Relaxed crystal structures

NH4F (P63mc), relaxed in optB86b-vdW:
{"group": "P6_3mc", "cell": {"a": 4.445, "c": 7.184}, "sites": [["N", "2b", "1/3", "2/3", 0], ["H", "2b", "1/3", "2/3", 0.1465], ["H", "6c", 0.4623, 0.5377, 0.9514], ["F", "2b", "1/3", "2/3", 0.3775]]}

(NO)(PF6) (R3), relaxed in optB86b-vdW:
{"group": "R3", "cell": {"a": 6.884, "c": 7.918}, "sites": [["P", "3a", 0, 0, 0], ["N", "3a", 0, 0, 0.4384], ["O", "3a", 0, 0, 0.5749], ["F", "9b", 0.1471, 0.2194, 0.12], ["F", "9b", 0.8525, 0.7811, 0.8816]]}

(NO2)PF6 (C2/m), relaxed in optB86b-vdW:
{"group": "C2/m", "cell": {"a": 8.773, "b": 5.582, "c": 4.884, "beta": 91.38}, "sites": [["P", "2a", 0, 0, 0], ["N", "2d", 0, 0.5, 0.5], ["O", "4i", 0.1168, 0.5, 0.6025], ["F", "8j", 0.1046, 0.208, 0.1484], ["F", "4i", 0.8873, 0, 0.2595]]}

(NO)(BF4) (Cm), relaxed in optB86b-vdW:
{"group": "Cm", "cell": {"a": 7.392, "b": 5.848, "c": 4.732, "beta": 116.55}, "sites": [["B", "2a", 0, 0, 0], ["F", "2a", 0.21, 0, 0.1274], ["F", "2a", 0.9454, 0, 0.2539], ["F", "4b", 0.917, 0.1975, 0.8119], ["N", "2a", 0.6081, 0, 1.1157], ["O", "2a", 0.5972, 0, 0.3382]]}

(NF4)(BF4) (P-43m), relaxed in optB86b-vdW:
{"group": "P-43m", "cell": {"a": 4.977}, "sites": [["B", "1a", 0, 0, 0], ["N", "1b", 0.5, 0.5, 0.5], ["F", "4e", 0.1641, 0.1641, 0.1641], ["F", "4e", 0.6542, 0.6542, 0.6542]]}

(NOF2)(BF4) (Cm), relaxed in optB86b-vdW:
{"group": "Cm", "cell": {"a": 6.487, "b": 7.667, "c": 4.758, "beta": 101.72}, "sites": [["B", "2a", 0, 0, 0], ["F", "2a", 0.1074, 0, 0.3097], ["F", "2a", 0.7862, 0, 0.0076], ["F", "4b", 0.0613, 0.1506, 0.8768], ["N", "2a", 0.4233, 0, 0.4976], ["O", "2a", 0.413, 0, 0.7337], ["F", "4b", 0.469, 0.1418, 0.3503]]}

(NO2)BF4 (I-4), relaxed in optB86b-vdW:
{"group": "I-4", "cell": {"a": 5.052, "c": 8.978}, "sites": [["B", "2a", 0, 0, 0], ["N", "2b", 0, 0, 0.5], ["O", "4e", 0, 0, 0.3742], ["F", "8g", 0.2181, 0.0715, 0.0899]]}

(NO2)BF4 (R3m), relaxed in optB86b-vdW:
{"group": "R3m", "cell": {"a": 5.313, "c": 12.511}, "sites": [["B", "3a", 0, 0, 0], ["F", "3a", 0, 0, 0.1112], ["F", "9b", 0.1446, 0.8554, 0.9606], ["N", "3a", 0, 0, 0.6129], ["O", "3a", 0, 0, 0.7032], ["O", "3a", 0, 0, 0.5227]]}

(NO2)PF6 (R-3), relaxed in optB86b-vdW:
{"group": "R-3", "cell": {"a": 6.794, "c": 9.131}, "sites": [["P", "3a", 0, 0, 0], ["N", "3b", 0, 0, 0.5], ["O", "6c", 0, 0, 0.3764], ["F", "18f", 0.1628, 0.2179, 0.1034]]}

Be2(NO2)F5 (C2), relaxed in optB86b-vdW:
{"group": "C2", "cell": {"a": 8.488, "b": 4.452, "c": 6.689, "beta": 105.76}, "sites": [["Be", "4c", 0.3486, 0, 0.0857], ["F", "4c", 0.38, -0.0841, 0.3115], ["F", "2a", 0, 0.425, 0], ["F", "4c", 0.1889, 0.8485, -0.0602], ["N", "2b", 0, -0.0149, 0.5], ["O", "4c", 0.1013, -0.037, 0.4203]]}

(NO2)BF4 (P1), relaxed in optB86b-vdW:
{"group": "P1", "cell": {"a": 4.582, "b": 4.784, "c": 4.941, "alpha": 117.01, "beta": 91.41, "gamma": 91.53}, "sites": [["B", "1a", 0, 0, 0], ["N", "1a", 0.5493, 0.4608, 0.5238], ["O", "1a", 0.5353, 0.5874, 0.379], ["O", "1a", 0.5668, 0.3334, 0.6673], ["F", "1a", 0.0739, 0.2721, 0.973], ["F", "1a", 0.077, 0.7281, 0.7374], ["F", "1a", 0.1333, 0.0148, 0.2652], ["F", "1a", 0.689, 0.9784, 0.0205]]}

(NO2)PF6 (Cmmm), relaxed in optB86b-vdW:
{"group": "Cmmm", "cell": {"a": 6.557, "b": 6.918, "c": 5.264}, "sites": [["P", "2a", 0, 0, 0], ["N", "2c", 0.5, 0, 0.5], ["O", "4j", 0, 0.3368, 0.5], ["F", "8o", 0.1759, 0, 0.221], ["F", "4i", 0, 0.2346, 0]]}

(NO2)PF6 (C2/m), relaxed in optB86b-vdW:
{"group": "C2/m", "cell": {"a": 9.726, "b": 5.462, "c": 4.981, "beta": 112.32}, "sites": [["P", "2a", 0, 0, 0], ["N", "2d", 0, 0.5, 0.5], ["O", "4i", 0.3866, 0, 0.3185], ["F", "4i", 0.1066, 0, 0.8154], ["F", "8j", 0.1041, 0.2125, 0.2135]]}
